Relaxed structures from a DFT study of interstitial Cu at the 90° Shockley partial in Si (Fd-3m)

They can include metastable forms and reference structures, such as a clean host or a free molecule. Learned potentials proposed many of the starting structures, and made any amorphous part.

The defect in the dipole's cell (CuSi576, charge -1), relaxed in r2SCAN:
577
Lattice="18.8433 -18.9121 -0.0004 21.0148 18.9121 -0.0003 0 0 15.3992" pbc="T T T"
Si 16.455 -12.993 0.032
Si 23.084 -12.993 0.041
Si 18.67 -12.205 0.031
Si 25.256 -12.158 0.04
Si 11.925 -9.858 0.024
Si 7.475 -6.668 0.041
Si 9.703 -5.795 0.04
Si 30.712 5.783 0.037
Si 32.945 6.654 0.037
Si 26.254 9.048 0.003
Si 28.496 9.842 0.02
Si 15.159 12.185 0.027
Si 21.751 12.211 0.026
Si 17.337 13.007 0.028
Si 23.968 12.995 0.038
Si 21.012 -16.154 0.082
Si 16.555 -15.353 0.065
Si 9.695 -3.378 0.061
Si 31.762 -2.872 0.122
Si 5.069 -2.751 0.093
Si 37.948 -0.393 0.129
Si 35.357 2.756 0.072
Si 8.65 2.9 0.126
Si 30.725 3.369 0.051
Si 4.343 3.567 0.091
Si 17.239 15.358 0.066
Si 23.872 15.355 0.073
Si 19.418 16.161 0.073
Si 4.747 -0.394 0.236
Si 2.491 0.401 0.151
Si 35.685 0.398 0.158
Si 9.099 0.622 0.524
Si 31.33 -0.597 0.568
Si 11.361 0.633 1.424
Si 29.075 -0.607 1.528
Si 15.729 -0.394 1.702
Si 26.427 -3.581 1.842
Si 13.141 -3.475 1.825
Si 19.888 -3.54 1.846
Si 28.643 -2.892 1.831
Si 15.438 -2.741 1.827
Si 22.123 -2.736 1.85
Si 22.408 -0.387 1.803
Si 17.985 0.4 1.776
Si 24.677 0.397 1.78
Si 18.274 2.75 1.828
Si 11.775 2.915 1.786
Si 13.988 3.603 1.809
Si 20.511 3.552 1.845
Si 15.293 -9.84 1.922
Si 21.947 -9.842 1.921
Si 28.519 -9.79 1.879
Si 17.523 -9.055 1.916
Si 24.142 -9.034 1.917
Si 30.733 -6.773 1.886
Si 17.553 -6.692 1.88
Si 24.161 -6.69 1.884
Si 13.079 -5.857 1.877
Si 19.784 -5.9 1.879
Si 26.366 -5.919 1.868
Si 24.971 2.745 1.851
Si 27.277 3.469 1.863
Si 14.05 5.942 1.851
Si 20.625 5.911 1.874
Si 27.338 5.851 1.897
Si 16.255 6.713 1.869
Si 22.86 6.699 1.886
Si 9.687 6.805 1.868
Si 16.276 9.057 1.906
Si 22.895 9.061 1.917
Si 11.901 9.821 1.882
Si 25.129 9.842 1.929
Si 18.475 9.857 1.913
Si 18.439 12.21 1.947
Si 17.706 -16.142 1.993
Si 19.901 -15.348 2
Si 13.095 -13.019 1.965
Si 19.791 -12.992 1.961
Si 15.321 -12.21 1.953
Si 21.987 -12.196 1.96
Si 10.812 -9.031 1.951
Si 10.823 -6.626 1.954
Si 32.915 -5.97 1.964
Si 6.318 -5.892 1.969
Si 32.854 -3.64 2.026
Si 6.248 -3.519 2.005
Si 34.993 -2.761 2.004
Si 8.467 -2.652 2.02
Si 39.051 0.412 2.035
Si 31.972 2.645 2.005
Si 5.445 2.769 2.026
Si 34.187 3.522 1.992
Si 7.57 3.664 2.038
Si 7.51 5.996 1.971
Si 29.595 6.625 1.951
Si 29.607 9.029 1.951
Si 25.106 12.213 1.958
Si 20.64 13.001 1.956
Si 20.539 15.357 1.99
Si 22.737 16.149 2.004
Si 1.436 -0.4 2.068
Si 34.667 -0.408 2.126
Si 5.821 0.422 2.184
Si 8.095 -0.313 2.377
Si 32.403 0.317 2.397
Si 12.366 -0.303 3.422
Si 28.133 0.275 3.592
Si 14.656 0.409 3.6
Si 12.018 -2.646 3.74
Si 19.068 -0.397 3.704
Si 25.798 -0.398 3.672
Si 21.322 0.408 3.72
Si 14.991 2.753 3.727
Si 10.772 3.762 3.737
Si 18.641 -9.838 3.845
Si 25.23 -9.814 3.846
Si 14.167 -9.049 3.843
Si 20.854 -9.044 3.841
Si 27.425 -9.032 3.806
Si 14.193 -6.668 3.806
Si 20.883 -6.686 3.807
Si 27.43 -6.71 3.798
Si 29.647 -6.014 3.801
Si 16.446 -5.902 3.799
Si 23.097 -5.881 3.804
Si 29.654 -3.701 3.789
Si 16.541 -3.539 3.758
Si 23.202 -3.525 3.773
Si 18.8 -2.749 3.764
Si 25.426 -2.735 3.764
Si 28.411 2.639 3.779
Si 21.601 2.76 3.766
Si 17.211 3.548 3.755
Si 23.865 3.545 3.776
Si 17.317 5.906 3.793
Si 23.966 5.908 3.808
Si 10.779 6.067 3.78
Si 12.996 6.748 3.781
Si 19.535 6.701 3.802
Si 26.223 6.669 3.822
Si 12.999 9.069 3.805
Si 19.568 9.058 3.834
Si 15.196 9.843 3.838
Si 21.785 9.848 3.845
Si 21.021 -16.149 3.931
Si 16.574 -15.343 3.913
Si 16.467 -12.984 3.882
Si 23.09 -12.986 3.891
Si 18.679 -12.197 3.88
Si 25.261 -12.15 3.889
Si 11.93 -9.853 3.874
Si 7.471 -6.657 3.892
Si 9.702 -5.791 3.89
Si 9.692 -3.375 3.912
Si 5.074 -2.753 3.943
Si 35.382 2.764 3.921
Si 30.74 3.381 3.891
Si 4.351 3.572 3.941
Si 30.722 5.795 3.881
Si 32.955 6.661 3.888
Si 26.252 9.051 3.852
Si 28.489 9.859 3.872
Si 15.167 12.176 3.882
Si 21.756 12.207 3.876
Si 17.345 13.001 3.878
Si 23.972 12.993 3.888
Si 17.25 15.351 3.919
Si 23.879 15.353 3.922
Si 19.43 16.157 3.922
Si 31.794 -2.842 3.961
Si 38.017 -0.39 3.968
Si 2.522 0.407 3.994
Si 35.785 0.416 3.989
Si 8.647 2.899 3.976
Si 4.765 -0.394 4.082
Si 31.453 -0.552 4.445
Si 9.089 0.62 4.375
Si 11.355 0.631 5.276
Si 29.189 -0.57 5.529
Si 15.732 -0.394 5.548
Si 22.409 -0.385 5.633
Si 17.99 0.399 5.617
Si 24.676 0.397 5.598
Si 11.773 2.913 5.637
Si 28.52 -9.788 5.727
Si 30.734 -6.767 5.734
Si 17.556 -6.688 5.728
Si 24.168 -6.681 5.733
Si 13.079 -5.855 5.726
Si 19.787 -5.897 5.726
Si 26.374 -5.902 5.719
Si 26.445 -3.559 5.698
Si 13.141 -3.474 5.674
Si 19.892 -3.538 5.691
Si 28.664 -2.859 5.706
Si 15.439 -2.74 5.675
Si 22.128 -2.734 5.691
Si 18.277 2.749 5.675
Si 24.97 2.744 5.693
Si 27.274 3.468 5.705
Si 13.986 3.602 5.659
Si 20.514 3.551 5.692
Si 14.05 5.941 5.701
Si 20.626 5.911 5.725
Si 27.337 5.852 5.741
Si 16.253 6.716 5.724
Si 22.861 6.698 5.736
Si 9.687 6.807 5.716
Si 11.902 9.827 5.727
Si 17.719 -16.137 5.842
Si 19.91 -15.343 5.849
Si 13.11 -13.011 5.815
Si 19.797 -12.988 5.811
Si 15.332 -12.201 5.802
Si 21.992 -12.191 5.81
Si 15.298 -9.833 5.771
Si 21.951 -9.837 5.771
Si 17.528 -9.05 5.765
Si 10.812 -9.028 5.799
Si 24.146 -9.027 5.766
Si 10.823 -6.624 5.803
Si 32.919 -5.964 5.812
Si 6.317 -5.891 5.825
Si 35.001 -2.754 5.848
Si 31.982 2.707 5.846
Si 34.21 3.533 5.843
Si 7.51 5.996 5.82
Si 29.591 6.638 5.788
Si 29.605 9.037 5.795
Si 16.274 9.063 5.764
Si 22.895 9.061 5.768
Si 25.129 9.842 5.781
Si 18.477 9.852 5.764
Si 18.445 12.203 5.796
Si 25.106 12.213 5.811
Si 20.645 12.996 5.805
Si 20.549 15.349 5.837
Si 32.856 -3.634 5.869
Si 6.246 -3.518 5.861
Si 8.465 -2.651 5.873
Si 1.475 -0.398 5.91
Si 34.787 -0.387 5.938
Si 39.112 0.422 5.869
Si 5.442 2.769 5.879
Si 7.569 3.664 5.889
Si 22.746 16.148 5.852
Si 5.811 0.421 6.045
Si 8.089 -0.312 6.235
Si 32.571 0.436 6.274
Si 12.368 -0.304 7.271
Si 28.001 0.301 7.433
Si 14.66 0.408 7.448
Si 19.066 -0.398 7.546
Si 25.71 -0.387 7.531
Si 27.41 -6.73 7.647
Si 16.446 -5.902 7.647
Si 29.628 -3.756 7.644
Si 16.542 -3.539 7.605
Si 23.191 -3.529 7.621
Si 18.801 -2.75 7.61
Si 25.41 -2.735 7.614
Si 12.019 -2.647 7.59
Si 21.319 0.407 7.557
Si 28.383 2.651 7.634
Si 14.992 2.752 7.575
Si 21.601 2.758 7.613
Si 17.213 3.545 7.603
Si 23.865 3.541 7.622
Si 10.773 3.764 7.588
Si 17.319 5.903 7.642
Si 10.779 6.07 7.629
Si 12.997 6.752 7.63
Si 16.469 -12.986 7.73
Si 23.085 -12.992 7.742
Si 18.68 -12.198 7.731
Si 25.255 -12.158 7.739
Si 11.929 -9.852 7.721
Si 18.64 -9.839 7.695
Si 25.221 -9.825 7.696
Si 14.167 -9.048 7.692
Si 20.853 -9.046 7.69
Si 27.415 -9.047 7.655
Si 7.473 -6.664 7.745
Si 14.193 -6.668 7.655
Si 20.879 -6.688 7.655
Si 29.627 -6.055 7.655
Si 23.092 -5.884 7.653
Si 9.702 -5.793 7.741
Si 30.712 3.421 7.712
Si 30.711 5.818 7.719
Si 23.968 5.904 7.657
Si 19.535 6.701 7.653
Si 26.225 6.664 7.671
Si 32.954 6.663 7.733
Si 26.253 9.047 7.702
Si 12.998 9.074 7.654
Si 19.568 9.06 7.688
Si 21.784 9.849 7.698
Si 28.493 9.848 7.727
Si 15.191 9.863 7.695
Si 15.158 12.203 7.745
Si 21.754 12.209 7.731
Si 17.348 12.996 7.724
Si 23.97 12.995 7.741
Si 21.014 -16.153 7.787
Si 16.573 -15.346 7.759
Si 9.693 -3.376 7.763
Si 31.746 -2.867 7.786
Si 5.07 -2.751 7.798
Si 31.038 -0.627 7.818
Si 38.105 -0.397 7.796
Si 35.913 0.411 7.816
Si 35.384 2.746 7.775
Si 8.648 2.9 7.827
Si 4.345 3.567 7.794
Si 17.259 15.342 7.755
Si 23.875 15.356 7.778
Si 19.443 16.149 7.767
Si 4.748 -0.393 7.948
Si 2.495 0.402 7.871
Si 9.092 0.621 8.226
Si 32.857 0.557 8.808
Si 11.358 0.632 9.125
Si 28.896 -0.604 9.391
Si 15.735 -0.395 9.397
Si 26.399 -3.597 9.549
Si 13.142 -3.476 9.524
Si 19.884 -3.542 9.54
Si 15.441 -2.742 9.524
Si 22.116 -2.738 9.54
Si 22.368 -0.386 9.49
Si 17.994 0.397 9.466
Si 24.613 0.402 9.46
Si 18.278 2.747 9.524
Si 24.955 2.743 9.55
Si 11.775 2.914 9.486
Si 20.515 3.549 9.541
Si 13.988 3.602 9.508
Si 14.05 5.941 9.549
Si 15.325 -12.208 9.648
Si 15.294 -9.839 9.62
Si 21.941 -9.848 9.621
Si 28.52 -9.788 9.576
Si 17.524 -9.054 9.614
Si 10.81 -9.035 9.65
Si 24.134 -9.042 9.616
Si 30.735 -6.771 9.585
Si 17.552 -6.692 9.577
Si 24.147 -6.701 9.584
Si 13.079 -5.858 9.576
Si 19.782 -5.901 9.575
Si 26.348 -5.931 9.57
Si 28.607 -2.914 9.553
Si 31.97 2.645 9.588
Si 27.26 3.468 9.563
Si 27.334 5.848 9.597
Si 20.627 5.909 9.574
Si 16.254 6.714 9.571
Si 22.861 6.696 9.585
Si 9.687 6.807 9.566
Si 16.274 9.06 9.609
Si 22.896 9.059 9.618
Si 11.904 9.824 9.58
Si 25.129 9.841 9.63
Si 18.474 9.858 9.616
Si 17.701 -16.145 9.696
Si 19.897 -15.352 9.704
Si 13.1 -13.012 9.664
Si 19.788 -12.996 9.663
Si 21.983 -12.201 9.661
Si 10.823 -6.629 9.654
Si 6.318 -5.892 9.675
Si 32.896 -5.904 9.666
Si 32.813 -3.551 9.743
Si 6.247 -3.519 9.711
Si 34.995 -2.778 9.674
Si 8.466 -2.651 9.724
Si 34.793 -0.429 9.674
Si 5.443 2.769 9.73
Si 34.186 3.531 9.679
Si 7.57 3.664 9.739
Si 7.51 5.996 9.67
Si 29.595 6.611 9.654
Si 29.607 9.019 9.654
Si 18.438 12.212 9.653
Si 25.106 12.213 9.661
Si 20.639 13.001 9.661
Si 20.538 15.356 9.698
Si 22.736 16.149 9.71
Si 1.431 -0.401 9.797
Si 39.044 0.409 9.776
Si 5.815 0.421 9.897
Cu 30.99 0.183 10.018
Si 8.092 -0.312 10.085
Si 12.372 -0.304 11.12
Si 27.859 0.284 11.315
Si 14.663 0.408 11.298
Si 12.021 -2.647 11.44
Si 19.058 -0.4 11.405
Si 25.612 -0.409 11.397
Si 21.306 0.408 11.422
Si 14.993 2.753 11.425
Si 10.773 3.763 11.437
Si 18.63 -9.848 11.545
Si 25.221 -9.825 11.545
Si 14.161 -9.06 11.541
Si 20.843 -9.056 11.541
Si 27.417 -9.046 11.504
Si 14.19 -6.676 11.505
Si 20.867 -6.698 11.507
Si 27.414 -6.727 11.495
Si 29.633 -6.042 11.5
Si 16.443 -5.907 11.498
Si 23.077 -5.898 11.504
Si 29.629 -3.738 11.493
Si 16.54 -3.543 11.457
Si 23.166 -3.544 11.474
Si 18.798 -2.753 11.462
Si 25.379 -2.76 11.468
Si 28.355 2.612 11.486
Si 21.595 2.758 11.467
Si 17.215 3.544 11.453
Si 23.857 3.545 11.477
Si 17.319 5.902 11.49
Si 23.965 5.907 11.509
Si 10.779 6.068 11.479
Si 12.997 6.747 11.48
Si 19.536 6.7 11.503
Si 26.222 6.67 11.521
Si 12.998 9.067 11.503
Si 19.567 9.059 11.536
Si 21.784 9.848 11.547
Si 15.188 9.86 11.533
Si 21.013 -16.154 11.637
Si 16.549 -15.357 11.611
Si 16.452 -12.996 11.581
Si 23.084 -12.993 11.592
Si 18.667 -12.209 11.581
Si 25.255 -12.158 11.589
Si 11.921 -9.868 11.572
Si 7.474 -6.664 11.594
Si 9.703 -5.794 11.591
Si 9.694 -3.377 11.612
Si 5.07 -2.752 11.648
Si 35.343 2.764 11.619
Si 30.722 3.26 11.562
Si 4.344 3.567 11.644
Si 30.72 5.722 11.566
Si 32.938 6.641 11.582
Si 26.253 9.05 11.552
Si 28.493 9.847 11.576
Si 15.149 12.199 11.573
Si 21.753 12.208 11.581
Si 17.331 13.01 11.579
Si 23.97 12.993 11.591
Si 17.231 15.362 11.617
Si 23.874 15.353 11.628
Si 19.41 16.165 11.621
Si 31.723 -2.782 11.692
Si 37.903 -0.392 11.675
Si 2.501 0.403 11.723
Si 35.615 0.406 11.705
Si 8.649 2.899 11.676
Si 4.753 -0.394 11.799
Si 9.096 0.621 12.075
Si 31.087 -0.537 12.154
Si 11.361 0.632 12.974
Si 28.925 -0.66 13.143
Si 15.734 -0.396 13.251
Si 17.992 0.397 13.324
Si 24.597 0.406 13.338
Si 11.776 2.915 13.336
Si 28.517 -9.793 13.426
Si 30.73 -6.781 13.429
Si 17.549 -6.696 13.429
Si 24.14 -6.712 13.434
Si 13.079 -5.86 13.426
Si 19.779 -5.904 13.428
Si 26.34 -5.95 13.419
Si 26.376 -3.622 13.398
Si 13.142 -3.477 13.373
Si 19.88 -3.545 13.395
Si 28.576 -2.943 13.396
Si 15.44 -2.742 13.375
Si 22.111 -2.741 13.398
Si 22.356 -0.388 13.358
Si 18.277 2.747 13.377
Si 24.95 2.747 13.402
Si 20.513 3.55 13.395
Si 27.256 3.476 13.407
Si 13.989 3.602 13.358
Si 14.051 5.941 13.4
Si 20.626 5.909 13.425
Si 27.332 5.853 13.443
Si 16.254 6.716 13.417
Si 22.861 6.697 13.438
Si 9.686 6.804 13.416
Si 11.9 9.816 13.427
Si 17.691 -16.146 13.544
Si 13.086 -13.025 13.513
Si 19.783 -13 13.511
Si 15.313 -12.216 13.502
Si 21.979 -12.206 13.51
Si 21.936 -9.854 13.471
Si 15.288 -9.845 13.471
Si 17.519 -9.059 13.465
Si 24.13 -9.05 13.466
Si 10.81 -9.038 13.498
Si 10.823 -6.631 13.503
Si 32.902 -5.955 13.51
Si 6.319 -5.893 13.523
Si 34.168 3.517 13.542
Si 7.509 5.995 13.52
Si 29.602 6.592 13.485
Si 29.61 9.007 13.494
Si 16.273 9.063 13.452
Si 22.896 9.06 13.469
Si 25.129 9.841 13.481
Si 18.473 9.859 13.463
Si 18.434 12.213 13.497
Si 25.107 12.212 13.511
Si 20.634 13.005 13.506
Si 20.531 15.361 13.54
Si 19.889 -15.355 13.551
Si 32.828 -3.619 13.566
Si 6.247 -3.519 13.559
Si 34.969 -2.756 13.553
Si 8.467 -2.652 13.572
Si 1.405 -0.402 13.622
Si 39.003 0.404 13.593
Si 31.95 2.641 13.557
Si 5.444 2.768 13.578
Si 7.57 3.663 13.588
Si 22.73 16.149 13.554
Si 34.562 -0.415 13.672
Si 5.821 0.422 13.744
Si 8.096 -0.312 13.933
Si 32.274 0.312 13.934
Si 12.37 -0.305 14.97
Si 27.988 0.303 15.1
Si 14.66 0.408 15.148
Si 25.706 -0.401 15.222
Si 27.417 -6.729 15.345
Si 29.638 -6.051 15.349
Si 16.443 -5.905 15.349
Si 29.634 -3.749 15.327
Si 16.54 -3.541 15.309
Si 23.179 -3.534 15.327
Si 18.798 -2.751 15.317
Si 25.397 -2.748 15.315
Si 12.02 -2.648 15.289
Si 19.059 -0.398 15.264
Si 21.309 0.408 15.289
Si 28.383 2.648 15.322
Si 14.992 2.752 15.275
Si 21.597 2.759 15.321
Si 17.212 3.546 15.302
Si 23.86 3.545 15.332
Si 10.774 3.764 15.286
Si 17.318 5.904 15.339
Si 10.779 6.069 15.329
Si 12.997 6.749 15.33
Si 18.634 -9.845 15.395
Si 25.222 -9.825 15.396
Si 14.163 -9.054 15.393
Si 20.847 -9.051 15.391
Si 27.419 -9.048 15.356
Si 14.191 -6.673 15.356
Si 20.874 -6.693 15.358
Si 23.086 -5.891 15.355
Si 23.967 5.907 15.36
Si 19.534 6.702 15.352
Si 26.225 6.667 15.373
Si 12.997 9.07 15.354
Si 19.566 9.061 15.384
Si 15.193 9.849 15.385
Si 21.783 9.851 15.395
